Relaxed point defects in ScTi5N4 (P-1)

Each is one defect in a periodic cell, named by the atoms that it adds and removes. Nearby atoms may have rearranged, and its site needn't be the most stable one. Unless it was free, the lattice is the bulk crystal's, which may come from another functional.

Cu in place of one Sc atom (CuN40Sc9Ti50), relaxed in r2SCAN:
100
Lattice="0.2409 5.1342 9.3444 9.8153 -0.8527 4.6714 -1.8223 13.6904 0.0011" pbc="T T T"
N 0.212 5.117 1.541
N 0.478 10.273 1.499
N 2.579 1.73 1.588
Ti -0.7 11.968 1.729
Ti 3.717 0.016 1.807
Ti 1.387 3.421 1.766
Ti 1.642 8.569 1.751
Ti 1.497 5.998 2.932
Ti 4.067 7.716 2.932
Ti -0.785 9.425 2.913
Ti 1.731 11.12 2.904
Ti 3.836 2.565 2.972
Ti 4.292 12.85 2.952
Ti -0.524 14.549 2.979
N 4.992 0.901 3.141
N 2.631 4.275 3.134
N 5.205 6 3.101
N 0.385 7.733 3.13
N 0.59 12.841 3.078
N 0.119 2.585 3.16
N 2.903 9.42 3.156
Ti 6.247 1.712 4.672
Ti 8.762 3.42 4.674
Ti 1.351 3.451 4.676
Sc 3.908 5.152 4.674
Sc 6.487 6.874 4.668
Ti 1.653 8.566 4.672
Ti 4.159 10.263 4.671
Sc -0.652 11.974 4.675
Sc 6.711 11.981 4.68
Cu 2.28 13.01 4.674
N 7.511 2.572 6.189
N 2.632 4.272 6.213
N 5.205 6.004 6.242
N 0.388 7.73 6.218
N 7.778 7.733 6.209
N 2.905 9.416 6.191
N 5.42 11.111 6.214
N 3.173 14.586 6.21
N 0.587 12.848 6.262
N 8.004 12.854 6.26
Ti 8.678 0.869 6.434
Ti 3.816 2.552 6.376
Ti 6.344 4.283 6.402
Ti 1.519 6.011 6.42
Ti 8.909 6.009 6.4
Ti 4.067 7.715 6.433
Ti 6.59 9.42 6.427
Ti 1.729 11.115 6.416
Ti 4.315 12.863 6.397
Ti -0.527 14.548 6.389
Ti 1.892 13.701 7.535
Ti 8.763 3.435 7.59
Ti 3.925 5.131 7.607
Ti 6.489 6.86 7.611
Ti 1.641 8.571 7.597
Ti 4.16 10.279 7.59
Ti -0.699 11.97 7.619
Ti 6.71 11.983 7.618
Ti 4.438 15.426 7.602
Ti -0.438 17.113 7.587
N 5.048 3.407 7.79
N 0.246 5.14 7.785
N 7.628 5.144 7.772
N 2.813 6.874 7.816
N 5.325 8.571 7.835
N 0.447 10.256 7.812
N 7.849 10.259 7.808
N 3.02 11.994 7.758
N 5.595 13.728 7.81
N 0.728 15.4 7.785
Sc 6.338 4.284 9.346
Sc 8.923 6.003 9.343
Ti 6.58 9.418 9.348
Sc 1.736 11.125 9.347
Sc 4.309 12.857 9.34
Ti -0.53 14.562 9.331
Ti 6.86 14.578 9.347
Ti 1.972 16.246 9.324
Sc 1.537 6.005 9.36
Ti 4.079 7.716 9.362
N 7.627 5.153 10.913
N 5.32 8.56 10.876
N 7.848 10.258 10.882
N 3.023 11.992 10.909
N 5.596 13.725 10.883
N 8.111 15.421 10.86
N 3.232 17.109 10.898
Ti 8.767 3.437 11.09
Ti 6.501 6.867 11.086
Ti 9.008 8.56 11.1
Ti 4.163 10.269 11.085
Ti 6.73 11.994 11.07
Ti 4.405 15.413 11.102
Ti 8.912 6.006 12.289
Ti 6.587 9.42 12.272
Ti 6.854 14.563 12.254
N 7.747 7.71 12.504
N 8.026 12.873 12.461
N 5.663 16.246 12.481

Cu in place of one Ti atom (CuN40Sc10Ti49), relaxed in r2SCAN:
100
Lattice="0.2409 5.1342 9.3444 9.8153 -0.8527 4.6714 -1.8223 13.6904 0.0011" pbc="T T T"
N 2.575 1.733 1.533
N 0.21 5.114 1.539
N 0.488 10.266 1.509
Ti 1.386 3.42 1.746
Ti 1.647 8.561 1.741
Ti -0.674 11.969 1.744
Ti 3.839 2.575 2.902
Ti 1.502 5.989 2.93
Ti 4.073 7.71 2.921
Ti -0.776 9.415 2.915
Ti 1.744 11.122 2.912
Ti 4.313 12.848 2.911
Ti -0.529 14.551 2.934
N 5.017 0.881 3.131
N 0.125 2.575 3.149
N 2.638 4.258 3.12
N 5.204 5.998 3.09
N 0.395 7.726 3.14
N 2.921 9.43 3.139
N 0.611 12.834 3.104
Ti 1.694 8.589 4.632
Ti 6.248 1.769 4.677
Ti 1.371 3.419 4.67
Ti 8.733 3.437 4.678
Sc 3.913 5.133 4.664
Sc 6.498 6.858 4.664
Ti 4.177 10.255 4.67
Sc -0.679 11.957 4.673
Sc 6.732 11.952 4.678
Sc 1.893 13.709 4.667
N 0.482 7.78 6.133
N 7.511 2.576 6.194
N 2.627 4.264 6.203
N 5.204 5.998 6.233
N 7.784 7.723 6.21
N 2.919 9.419 6.177
N 5.427 11.102 6.208
N 0.603 12.833 6.235
N 8 12.836 6.248
N 3.176 14.57 6.207
Ti 8.686 0.861 6.423
Ti 3.805 2.563 6.415
Ti 6.341 4.29 6.403
Ti 1.482 6.006 6.415
Ti 8.911 6.003 6.413
Ti 4.072 7.705 6.423
Ti 6.598 9.405 6.429
Ti 1.742 11.121 6.407
Ti 4.311 12.846 6.401
Ti -0.535 14.542 6.412
Ti 8.771 3.431 7.589
Ti 3.914 5.134 7.597
Ti 6.493 6.85 7.607
Ti 1.632 8.556 7.551
Ti 4.171 10.268 7.585
Ti -0.685 11.961 7.598
Ti 6.718 11.974 7.607
Ti 1.888 13.692 7.6
Ti 4.428 15.412 7.581
Ti -0.427 17.091 7.586
N 0.26 5.106 7.75
N 5.051 3.405 7.789
N 7.635 5.139 7.786
N 2.789 6.872 7.795
N 5.326 8.559 7.828
N 0.447 10.228 7.8
N 7.848 10.246 7.806
N 3.029 11.972 7.769
N 5.599 13.717 7.794
N 0.727 15.395 7.82
Sc 6.318 4.266 9.315
Sc 1.534 5.978 9.342
Ti 4.093 7.69 9.341
Ti 6.589 9.39 9.347
Sc 1.723 11.127 9.34
Sc 4.312 12.851 9.334
Ti -0.527 14.557 9.34
Ti 6.865 14.572 9.339
Ti 1.967 16.255 9.338
Sc 8.926 6.003 9.395
N 7.572 5.093 10.875
N 5.34 8.55 10.852
N 7.851 10.233 10.878
N 3.026 11.983 10.902
N 5.605 13.719 10.873
N 8.117 15.414 10.852
N 3.242 17.094 10.88
Ti 8.781 3.464 11.09
Ti 3.953 5.144 11.078
Ti 6.54 6.836 11.122
Ti 9.009 8.502 11.127
Ti 4.163 10.267 11.064
Ti 6.736 11.994 11.063
Ti 4.418 15.404 11.094
Ti 6.861 14.563 12.245
Ti 6.573 9.437 12.254
N 7.733 7.732 12.508
N 8.024 12.86 12.467
N 5.676 16.261 12.467
Cu 8.875 5.993 13.004

Cu in place of one N atom (CuN39Sc10Ti50), relaxed in r2SCAN:
100
Lattice="0.2409 5.1342 9.3444 9.8153 -0.8527 4.6714 -1.8223 13.6904 0.0011" pbc="T T T"
N 2.533 1.717 1.537
N 0.207 5.121 1.546
N 0.487 10.284 1.503
Ti 1.382 3.422 1.747
Ti -0.67 11.988 1.703
Ti 1.637 8.578 1.755
Ti -0.773 9.427 2.904
Ti 1.748 11.133 2.91
Ti -0.542 14.555 2.945
Ti 1.475 5.995 2.961
Ti 4.067 7.732 2.962
Ti 4.285 12.796 2.956
Ti 3.684 2.49 3.07
N 2.616 4.26 3.15
N 5.217 5.999 3.119
N 0.376 7.739 3.133
N 0.604 12.833 3.089
N 4.99 0.866 3.155
N 0.102 2.567 3.158
N 2.896 9.428 3.163
Ti 6.274 1.694 4.692
Ti 1.342 3.426 4.675
Ti 8.798 3.394 4.683
Sc 3.921 5.128 4.679
Sc 6.494 6.888 4.678
Ti 1.633 8.591 4.671
Ti 4.145 10.274 4.672
Sc -0.648 11.983 4.673
Sc 6.699 11.971 4.673
Sc 1.909 13.653 4.68
N 7.516 2.571 6.197
N 2.628 4.243 6.207
N 0.384 7.715 6.201
N 7.782 7.727 6.217
N 2.904 9.42 6.187
N 5.415 11.106 6.217
N 7.99 12.845 6.236
N 3.173 14.561 6.224
N 5.213 5.995 6.25
N 0.61 12.837 6.252
Ti 8.67 0.866 6.417
Ti 3.808 2.555 6.418
Ti 6.354 4.28 6.405
Ti 1.513 5.979 6.368
Ti 8.905 6.006 6.407
Ti 4.063 7.705 6.384
Ti 6.593 9.414 6.394
Ti 1.748 11.121 6.414
Ti 4.306 12.842 6.412
Ti -0.534 14.544 6.425
Ti 8.772 3.426 7.6
Ti 3.92 5.116 7.6
Ti 6.471 6.873 7.64
Ti 1.625 8.563 7.575
Ti 4.174 10.25 7.618
Ti -0.672 11.975 7.628
Ti 6.715 11.991 7.6
Ti 1.889 13.696 7.618
Ti 4.432 15.41 7.594
Ti -0.438 17.098 7.592
N 2.756 6.831 7.746
N 5.061 3.403 7.794
N 0.242 5.11 7.767
N 7.626 5.141 7.778
N 5.325 8.564 7.8
N 0.467 10.247 7.806
N 7.901 10.295 7.75
N 3.03 11.974 7.785
N 5.596 13.714 7.809
N 0.727 15.399 7.826
Ti 3.891 7.621 9.203
Ti 6.753 9.52 9.207
Sc 6.355 4.247 9.345
Sc 1.497 5.986 9.335
Sc 8.923 5.991 9.341
Sc 4.307 12.863 9.349
Ti -0.521 14.558 9.338
Ti 6.853 14.557 9.346
Ti 1.98 16.248 9.338
Sc 1.73 11.129 9.353
Cu 5.338 8.542 10.697
N 7.667 5.08 10.922
N 7.883 10.272 10.885
N 2.992 12.036 10.928
N 5.6 13.715 10.888
N 8.115 15.383 10.863
N 3.239 17.09 10.877
Ti 8.78 3.396 11.081
Ti 3.957 5.164 11.068
Ti 9.003 8.555 11.089
Ti 6.73 11.977 11.076
Ti 4.409 15.394 11.094
Ti 6.587 6.725 11.196
Ti 4.076 10.383 11.157
Ti 8.944 5.984 12.294
Ti 6.851 14.545 12.269
Ti 6.728 9.497 12.413
N 7.775 7.703 12.532
N 8.035 12.868 12.479
N 5.666 16.224 12.482
